Relaxed structures from a DFT study of the hcp Ru(0001) / bcc Mo(110) junction

They can include metastable forms and reference structures, such as a clean host or a free molecule. Learned potentials proposed many of the starting structures, and made any amorphous part.

The stack (Mo55Ru60), relaxed in r2SCAN under constraints:
115
Lattice="8.1493 0 0 -0.3032 9.4003 0 0 0 33" pbc="T T F"
Ru 2.66 1.567 6.5
Ru 5.377 1.567 6.5
Ru 8.093 1.567 6.5
Ru 1.226 3.917 6.5
Ru 3.943 3.917 6.5
Ru 6.659 3.917 6.5
Ru 2.509 6.267 6.5
Ru 5.225 6.267 6.5
Ru 7.941 6.267 6.5
Ru 1.075 8.617 6.5
Ru 3.791 8.617 6.5
Ru 6.507 8.617 6.5
Ru 0.006 0 8.626
Ru 2.722 0 8.626
Ru 5.439 0 8.626
Ru 1.288 2.35 8.626
Ru 4.005 2.35 8.626
Ru 6.721 2.35 8.626
Ru -0.146 4.7 8.626
Ru 2.571 4.7 8.626
Ru 5.287 4.7 8.626
Ru 1.137 7.05 8.626
Ru 3.853 7.05 8.626
Ru 6.569 7.05 8.626
Ru 3.945 3.914 10.749
Ru -0.187 6.254 10.745
Ru 2.519 6.265 10.741
Ru 5.239 6.263 10.745
Ru 1.063 8.626 10.743
Ru 6.506 8.614 10.738
Ru 2.652 1.575 10.768
Ru 5.371 1.569 10.753
Ru 8.081 1.579 10.754
Ru 1.233 3.914 10.767
Ru 6.665 3.918 10.75
Ru 3.782 8.622 10.751
Ru 3.886 7.043 12.828
Ru 2.692 0.005 12.855
Ru 8.109 0.024 12.861
Ru 1.27 2.346 12.9
Ru 3.994 2.358 12.89
Ru 6.703 2.367 12.881
Ru -0.126 4.676 12.885
Ru 2.583 4.713 12.888
Ru 5.306 4.7 12.853
Ru 6.611 7.019 12.861
Ru 1.16 7.051 12.865
Ru 5.116 9.397 12.856
Ru 6.428 8.562 14.942
Ru 0.978 8.678 14.945
Ru 5.31 1.51 15.005
Ru 7.994 1.552 15.044
Ru 3.94 3.937 14.999
Ru -0.076 6.188 15.002
Ru 5.31 6.233 15.01
Ru 2.571 6.33 14.962
Ru 3.734 8.673 14.979
Ru 2.671 1.51 15.05
Ru 1.304 3.876 15.059
Ru 6.64 3.932 15.057
Mo 4.423 7.425 17.192
Mo 3.983 0.654 17.302
Mo 1.028 1.463 17.266
Mo 6.159 2.341 17.289
Mo 3.087 3.171 17.316
Mo 0.047 4.056 17.267
Mo 5.231 4.833 17.273
Mo 2.221 5.664 17.303
Mo 7.292 6.665 17.278
Mo 1.579 8.243 17.264
Mo 6.685 9.241 17.289
Mo 5.438 0.187 19.512
Mo 2.448 1.025 19.521
Mo 7.609 1.922 19.523
Mo 4.607 2.753 19.535
Mo 1.598 3.584 19.528
Mo 6.758 4.479 19.518
Mo 3.767 5.319 19.516
Mo 0.767 6.169 19.502
Mo 5.932 7.033 19.509
Mo 2.964 7.871 19.508
Mo -0.022 8.739 19.498
Mo 3.93 0.614 21.741
Mo 0.941 1.466 21.749
Mo 6.098 2.325 21.742
Mo 3.104 3.178 21.741
Mo 0.112 4.04 21.748
Mo 5.273 4.891 21.742
Mo 2.28 5.739 21.737
Mo 7.439 6.605 21.742
Mo 4.449 7.453 21.735
Mo 1.46 8.3 21.741
Mo 6.619 9.166 21.735
Mo 5.425 0.188 23.975
Mo 2.434 1.043 23.975
Mo 7.592 1.897 23.975
Mo 4.601 2.752 23.975
Mo 1.61 3.606 23.975
Mo 6.769 4.461 23.975
Mo 3.778 5.315 23.975
Mo 0.787 6.17 23.975
Mo 5.945 7.025 23.975
Mo 2.954 7.879 23.975
Mo -0.037 8.734 23.975
Mo 3.929 0.615 26.208
Mo 0.938 1.47 26.208
Mo 6.097 2.324 26.208
Mo 3.106 3.179 26.208
Mo 0.115 4.034 26.208
Mo 5.273 4.888 26.208
Mo 2.282 5.743 26.208
Mo 7.441 6.597 26.208
Mo 4.45 7.452 26.208
Mo 1.459 8.306 26.208
Mo 6.617 9.161 26.208

The stack (Mo55Ru60), relaxed in r2SCAN under constraints:
115
Lattice="8.1493 0 0 -0.3032 9.4003 0 0 0 33" pbc="T T F"
Ru 2.66 1.567 6.5
Ru 5.377 1.567 6.5
Ru 8.093 1.567 6.5
Ru 1.226 3.917 6.5
Ru 3.943 3.917 6.5
Ru 6.659 3.917 6.5
Ru 2.509 6.267 6.5
Ru 5.225 6.267 6.5
Ru 7.941 6.267 6.5
Ru 1.075 8.617 6.5
Ru 3.791 8.617 6.5
Ru 6.507 8.617 6.5
Ru 0.006 0 8.626
Ru 2.722 0 8.626
Ru 5.439 0 8.626
Ru 1.288 2.35 8.626
Ru 4.005 2.35 8.626
Ru 6.721 2.35 8.626
Ru -0.146 4.7 8.626
Ru 2.571 4.7 8.626
Ru 5.287 4.7 8.626
Ru 1.137 7.05 8.626
Ru 3.853 7.05 8.626
Ru 6.569 7.05 8.626
Ru 2.645 1.576 10.744
Ru 8.088 1.565 10.738
Ru 5.225 6.265 10.748
Ru 1.092 8.605 10.743
Ru 3.799 8.617 10.741
Ru 6.519 8.613 10.746
Ru 5.365 1.572 10.751
Ru 1.212 3.928 10.755
Ru 3.932 3.925 10.767
Ru 6.65 3.92 10.752
Ru 2.513 6.263 10.765
Ru 7.946 6.267 10.75
Ru 5.165 9.392 12.829
Ru 2.74 0.003 12.861
Ru 1.236 2.374 12.864
Ru 3.969 2.354 12.855
Ru 6.694 2.35 12.856
Ru 2.548 4.694 12.9
Ru 5.271 4.711 12.888
Ru 7.982 4.714 12.883
Ru 1.153 7.025 12.882
Ru 6.586 7.047 12.852
Ru 3.861 7.065 12.881
Ru -0.261 9.371 12.862
Ru 7.994 1.509 14.944
Ru 2.557 1.628 14.955
Ru 5.308 1.619 14.981
Ru 3.945 3.858 15.046
Ru 6.581 3.867 15.003
Ru 2.582 6.227 15.048
Ru 5.213 6.297 14.998
Ru 1.199 8.536 14.991
Ru 6.593 8.575 15.008
Ru 3.846 8.681 14.96
Ru 1.124 3.898 15.053
Ru 7.921 6.277 15.059
Mo 6.035 0.347 17.189
Mo 3.19 1.146 17.259
Mo 0.161 2.148 17.292
Mo 5.289 2.966 17.299
Mo 2.338 3.774 17.265
Mo 7.47 4.649 17.287
Mo 4.403 5.476 17.312
Mo 1.354 6.366 17.266
Mo 6.535 7.146 17.272
Mo 3.541 7.967 17.298
Mo 0.449 8.971 17.279
Mo 4.578 0.779 19.504
Mo 1.592 1.647 19.497
Mo 6.749 2.496 19.509
Mo 3.758 3.332 19.517
Mo 0.771 4.23 19.521
Mo 5.918 5.063 19.532
Mo 2.909 5.893 19.523
Mo -0.081 6.787 19.515
Mo 5.078 7.628 19.513
Mo 2.078 8.477 19.497
Mo 7.241 9.342 19.507
Mo 6.062 0.363 21.731
Mo 3.074 1.209 21.737
Mo 0.083 2.074 21.731
Mo 5.24 2.923 21.736
Mo 2.251 3.776 21.744
Mo 7.408 4.634 21.738
Mo 4.415 5.487 21.736
Mo 1.422 6.349 21.743
Mo 6.583 7.2 21.738
Mo 3.59 8.047 21.732
Mo 0.601 8.914 21.737
Mo 4.568 0.789 23.969
Mo 1.577 1.644 23.969
Mo 6.735 2.498 23.969
Mo 3.744 3.353 23.969
Mo 0.753 4.207 23.969
Mo 5.911 5.062 23.969
Mo 2.92 5.917 23.969
Mo -0.07 6.771 23.969
Mo 5.088 7.626 23.969
Mo 2.097 8.48 23.969
Mo 7.255 9.335 23.969
Mo 6.063 0.362 26.202
Mo 3.072 1.216 26.202
Mo 0.081 2.071 26.202
Mo 5.239 2.926 26.202
Mo 2.249 3.78 26.202
Mo 7.407 4.635 26.202
Mo 4.416 5.489 26.202
Mo 1.425 6.344 26.202
Mo 6.583 7.198 26.202
Mo 3.592 8.053 26.202
Mo 0.601 8.908 26.202

The stack (Mo55Ru60), relaxed in r2SCAN under constraints:
115
Lattice="8.1493 0 0 -0.3032 9.4003 0 0 0 33" pbc="T T F"
Ru 2.66 1.567 6.5
Ru 5.377 1.567 6.5
Ru 8.093 1.567 6.5
Ru 1.226 3.917 6.5
Ru 3.943 3.917 6.5
Ru 6.659 3.917 6.5
Ru 2.509 6.267 6.5
Ru 5.225 6.267 6.5
Ru 7.941 6.267 6.5
Ru 1.075 8.617 6.5
Ru 3.791 8.617 6.5
Ru 6.507 8.617 6.5
Ru 0.006 0 8.626
Ru 2.722 0 8.626
Ru 5.439 0 8.626
Ru 1.288 2.35 8.626
Ru 4.005 2.35 8.626
Ru 6.721 2.35 8.626
Ru -0.146 4.7 8.626
Ru 2.571 4.7 8.626
Ru 5.287 4.7 8.626
Ru 1.137 7.05 8.626
Ru 3.853 7.05 8.626
Ru 6.569 7.05 8.626
Ru 3.954 3.908 10.746
Ru 6.667 3.917 10.745
Ru -0.201 6.258 10.743
Ru 2.512 6.264 10.733
Ru 5.228 6.269 10.742
Ru 1.063 8.63 10.749
Ru 2.657 1.569 10.77
Ru 5.374 1.564 10.758
Ru 8.091 1.572 10.753
Ru 1.241 3.905 10.754
Ru 3.775 8.632 10.758
Ru 6.5 8.618 10.759
Ru 5.309 4.706 12.842
Ru 1.131 7.056 12.846
Ru 3.849 7.059 12.832
Ru 2.688 0.015 12.895
Ru 8.125 0.023 12.877
Ru 1.293 2.337 12.901
Ru 3.998 2.341 12.911
Ru 6.717 2.369 12.87
Ru -0.114 4.671 12.856
Ru 2.598 4.679 12.862
Ru 6.579 7.035 12.853
Ru 5.113 9.395 12.882
Ru -0.173 6.225 14.949
Ru 2.5 6.275 14.884
Ru 5.373 1.517 15.024
Ru 8.022 1.599 15.039
Ru 4.005 3.925 14.983
Ru 6.68 3.947 15.01
Ru 5.215 6.332 14.972
Ru 0.953 8.582 14.986
Ru 3.745 8.597 15.041
Ru 6.436 8.581 14.996
Ru 2.659 1.527 15.116
Ru 1.316 3.885 15.061
Mo 7.184 0.26 17.287
Mo 4.169 1.094 17.306
Mo 1.149 1.947 17.285
Mo 6.328 2.743 17.284
Mo 3.223 3.637 17.313
Mo 0.227 4.534 17.269
Mo 5.458 5.263 17.252
Mo 2.476 6.204 17.299
Mo 7.644 7.135 17.262
Mo 4.747 7.9 17.288
Mo 1.786 8.803 17.303
Mo 5.653 0.646 19.532
Mo 2.655 1.512 19.542
Mo 7.803 2.381 19.533
Mo 4.803 3.212 19.53
Mo 1.804 4.073 19.529
Mo 6.974 4.936 19.516
Mo 3.993 5.779 19.513
Mo 1.004 6.645 19.512
Mo 6.171 7.486 19.517
Mo 3.189 8.346 19.53
Mo 0.199 9.215 19.526
Mo 7.137 0.229 21.748
Mo 6.314 2.793 21.749
Mo 5.489 5.354 21.745
Mo 2.5 6.211 21.747
Mo 7.659 7.07 21.745
Mo 4.67 7.917 21.75
Mo 4.147 1.084 21.755
Mo 1.155 1.94 21.756
Mo 3.322 3.65 21.754
Mo 0.329 4.509 21.752
Mo 1.679 8.773 21.755
Mo 5.643 0.657 23.984
Mo 2.652 1.512 23.984
Mo 7.81 2.367 23.984
Mo 4.819 3.221 23.984
Mo 1.828 4.076 23.984
Mo 6.986 4.93 23.984
Mo 3.996 5.785 23.984
Mo 1.005 6.639 23.984
Mo 6.163 7.494 23.984
Mo 3.172 8.349 23.984
Mo 0.181 9.203 23.984
Mo 7.138 0.23 26.217
Mo 4.147 1.085 26.217
Mo 1.156 1.939 26.217
Mo 6.315 2.794 26.217
Mo 3.324 3.648 26.217
Mo 0.333 4.503 26.217
Mo 5.491 5.358 26.217
Mo 2.5 6.212 26.217
Mo 7.658 7.067 26.217
Mo 4.667 7.921 26.217
Mo 1.677 8.776 26.217

The stack (Mo55Ru59), relaxed in r2SCAN under constraints:
114
Lattice="8.1493 0 0 -0.3032 9.4003 0 0 0 33" pbc="T T F"
Ru 2.66 1.567 6.5
Ru 5.377 1.567 6.5
Ru 8.093 1.567 6.5
Ru 1.226 3.917 6.5
Ru 3.943 3.917 6.5
Ru 6.659 3.917 6.5
Ru 2.509 6.267 6.5
Ru 5.225 6.267 6.5
Ru 7.941 6.267 6.5
Ru 1.075 8.617 6.5
Ru 3.791 8.617 6.5
Ru 6.507 8.617 6.5
Ru 0.006 0 8.626
Ru 2.722 0 8.626
Ru 5.439 0 8.626
Ru 1.288 2.35 8.626
Ru 4.005 2.35 8.626
Ru 6.721 2.35 8.626
Ru -0.146 4.7 8.626
Ru 2.571 4.7 8.626
Ru 5.287 4.7 8.626
Ru 1.137 7.05 8.626
Ru 3.853 7.05 8.626
Ru 6.569 7.05 8.626
Ru 2.655 1.567 10.748
Ru 5.378 1.575 10.743
Ru 1.228 3.913 10.744
Ru 3.953 3.921 10.749
Ru 2.505 6.272 10.738
Ru 5.241 6.261 10.749
Ru 7.944 6.266 10.744
Ru 6.5 8.617 10.749
Ru 8.092 1.563 10.768
Ru 6.683 3.912 10.753
Ru 1.063 8.62 10.757
Ru 3.781 8.618 10.753
Ru 2.587 4.712 12.838
Ru 3.862 7.048 12.831
Ru 2.695 -0.001 12.863
Ru 5.403 0.034 12.856
Ru 1.281 2.338 12.892
Ru 6.734 2.34 12.881
Ru 4.004 2.365 12.855
Ru -0.111 4.735 12.885
Ru 5.34 4.674 12.854
Ru 1.105 7.028 12.854
Ru 6.608 7.035 12.874
Ru 7.812 9.397 12.891
Ru 5.244 6.246 14.923
Ru 2.538 6.305 14.942
Ru 2.63 1.512 14.997
Ru 5.332 1.6 15.015
Ru 1.319 3.902 14.966
Ru 6.763 3.909 15.021
Ru 3.986 3.955 14.992
Ru 1.003 8.574 15.013
Ru 3.697 8.576 14.974
Ru 6.362 8.59 14.975
Ru 8.091 1.52 15.086
Mo -0.185 6.217 16.971
Mo 4.502 0.262 17.245
Mo 6.604 1.961 17.246
Mo 3.626 2.738 17.24
Mo 5.7 4.564 17.198
Mo 2.76 5.269 17.215
Mo 4.972 7.142 17.236
Mo 2.044 7.892 17.227
Mo 7.254 8.804 17.24
Mo 1.471 1.092 17.273
Mo 0.514 3.651 17.255
Mo 7.266 4.102 19.438
Mo 1.278 5.786 19.403
Mo 6.484 6.655 19.4
Mo 0.494 8.336 19.446
Mo 2.961 0.649 19.476
Mo -0.037 1.518 19.484
Mo 5.111 2.392 19.473
Mo 2.108 3.221 19.474
Mo 4.279 4.944 19.455
Mo 3.482 7.489 19.46
Mo 5.659 9.223 19.471
Mo 4.448 0.235 21.684
Mo 1.453 1.085 21.686
Mo 6.615 1.954 21.687
Mo 3.621 2.801 21.684
Mo 0.631 3.663 21.682
Mo 5.791 4.52 21.675
Mo 2.798 5.362 21.678
Mo -0.192 6.217 21.668
Mo 4.968 7.075 21.676
Mo 1.975 7.917 21.675
Mo 7.137 8.775 21.684
Mo 2.951 0.664 23.914
Mo -0.04 1.518 23.914
Mo 5.118 2.373 23.914
Mo 2.127 3.227 23.914
Mo 7.286 4.082 23.914
Mo 4.295 4.936 23.914
Mo 1.304 5.791 23.914
Mo 6.462 6.646 23.914
Mo 3.471 7.5 23.914
Mo 0.48 8.355 23.914
Mo 5.639 9.209 23.914
Mo 4.446 0.236 26.147
Mo 1.455 1.091 26.147
Mo 6.614 1.945 26.147
Mo 3.623 2.8 26.147
Mo 0.632 3.655 26.147
Mo 5.79 4.509 26.147
Mo 2.799 5.364 26.147
Mo -0.192 6.218 26.147
Mo 4.967 7.073 26.147
Mo 1.976 7.927 26.147
Mo 7.134 8.782 26.147

One of the parted halves (Ru60), relaxed in r2SCAN with the first 24 atoms held:
60
Lattice="8.1493 0 0 -0.3032 9.4003 0 0 0 33" pbc="T T F"
Ru 2.66 1.567 6.5
Ru 5.377 1.567 6.5
Ru 8.093 1.567 6.5
Ru 1.226 3.917 6.5
Ru 3.943 3.917 6.5
Ru 6.659 3.917 6.5
Ru 2.509 6.267 6.5
Ru 5.225 6.267 6.5
Ru 7.941 6.267 6.5
Ru 1.075 8.617 6.5
Ru 3.791 8.617 6.5
Ru 6.507 8.617 6.5
Ru 0.006 0 8.626
Ru 2.722 0 8.626
Ru 5.439 0 8.626
Ru 1.288 2.35 8.626
Ru 4.005 2.35 8.626
Ru 6.721 2.35 8.626
Ru -0.146 4.7 8.626
Ru 2.571 4.7 8.626
Ru 5.287 4.7 8.626
Ru 1.137 7.05 8.626
Ru 3.853 7.05 8.626
Ru 6.569 7.05 8.626
Ru 2.661 1.566 10.752
Ru 5.378 1.566 10.753
Ru 8.094 1.566 10.753
Ru 1.227 3.916 10.753
Ru 3.943 3.917 10.752
Ru 6.66 3.916 10.753
Ru 2.51 6.266 10.753
Ru 5.226 6.266 10.753
Ru 7.942 6.266 10.753
Ru 1.075 8.617 10.752
Ru 3.792 8.616 10.753
Ru 6.508 8.617 10.753
Ru 0.004 0 12.896
Ru 2.72 0 12.896
Ru 5.437 0 12.896
Ru 1.288 2.349 12.896
Ru 4.005 2.349 12.896
Ru 6.721 2.349 12.896
Ru -0.148 4.7 12.896
Ru 2.568 4.7 12.897
Ru 5.285 4.7 12.896
Ru 1.137 7.049 12.896
Ru 3.853 7.049 12.896
Ru 6.569 7.05 12.896
Ru 2.655 1.564 14.941
Ru 5.372 1.563 14.94
Ru 8.088 1.563 14.941
Ru 1.216 3.92 14.939
Ru 3.933 3.92 14.939
Ru 6.649 3.92 14.939
Ru 2.504 6.263 14.941
Ru 5.22 6.264 14.941
Ru 7.937 6.264 14.941
Ru 1.065 8.62 14.939
Ru 3.78 8.62 14.939
Ru 6.497 8.62 14.939

One of the parted halves (Mo55), relaxed in r2SCAN with the first 22 atoms held:
55
Lattice="8.1493 0 0 -0.3032 9.4003 0 0 0 33" pbc="T T F"
Mo 4.568 0.789 23.969
Mo 1.577 1.644 23.969
Mo 6.735 2.498 23.969
Mo 3.744 3.353 23.969
Mo 0.753 4.207 23.969
Mo 5.911 5.062 23.969
Mo 2.92 5.917 23.969
Mo -0.07 6.771 23.969
Mo 5.088 7.626 23.969
Mo 2.097 8.48 23.969
Mo 7.255 9.335 23.969
Mo 6.063 0.362 26.202
Mo 3.072 1.216 26.202
Mo 0.081 2.071 26.202
Mo 5.239 2.926 26.202
Mo 2.249 3.78 26.202
Mo 7.407 4.635 26.202
Mo 4.416 5.489 26.202
Mo 1.425 6.344 26.202
Mo 6.583 7.198 26.202
Mo 3.592 8.053 26.202
Mo 0.601 8.908 26.202
Mo 6.062 0.361 17.37
Mo 3.072 1.217 17.369
Mo 0.08 2.071 17.369
Mo 5.239 2.926 17.37
Mo 2.247 3.779 17.369
Mo 7.407 4.635 17.369
Mo 4.416 5.49 17.37
Mo 1.425 6.344 17.37
Mo 6.583 7.198 17.369
Mo 3.592 8.054 17.369
Mo 0.601 8.908 17.37
Mo 4.567 0.789 19.495
Mo 1.577 1.644 19.495
Mo 6.735 2.499 19.495
Mo 3.744 3.353 19.494
Mo 0.753 4.207 19.495
Mo 5.911 5.062 19.495
Mo 2.92 5.917 19.495
Mo -0.071 6.771 19.495
Mo 5.088 7.626 19.495
Mo 2.097 8.481 19.495
Mo 7.255 9.335 19.494
Mo 6.063 0.362 21.738
Mo 3.072 1.216 21.738
Mo 0.081 2.071 21.738
Mo 5.239 2.926 21.737
Mo 2.248 3.78 21.738
Mo 7.407 4.635 21.738
Mo 4.416 5.489 21.738
Mo 1.425 6.344 21.738
Mo 6.583 7.199 21.738
Mo 3.592 8.053 21.738
Mo 0.601 8.908 21.738
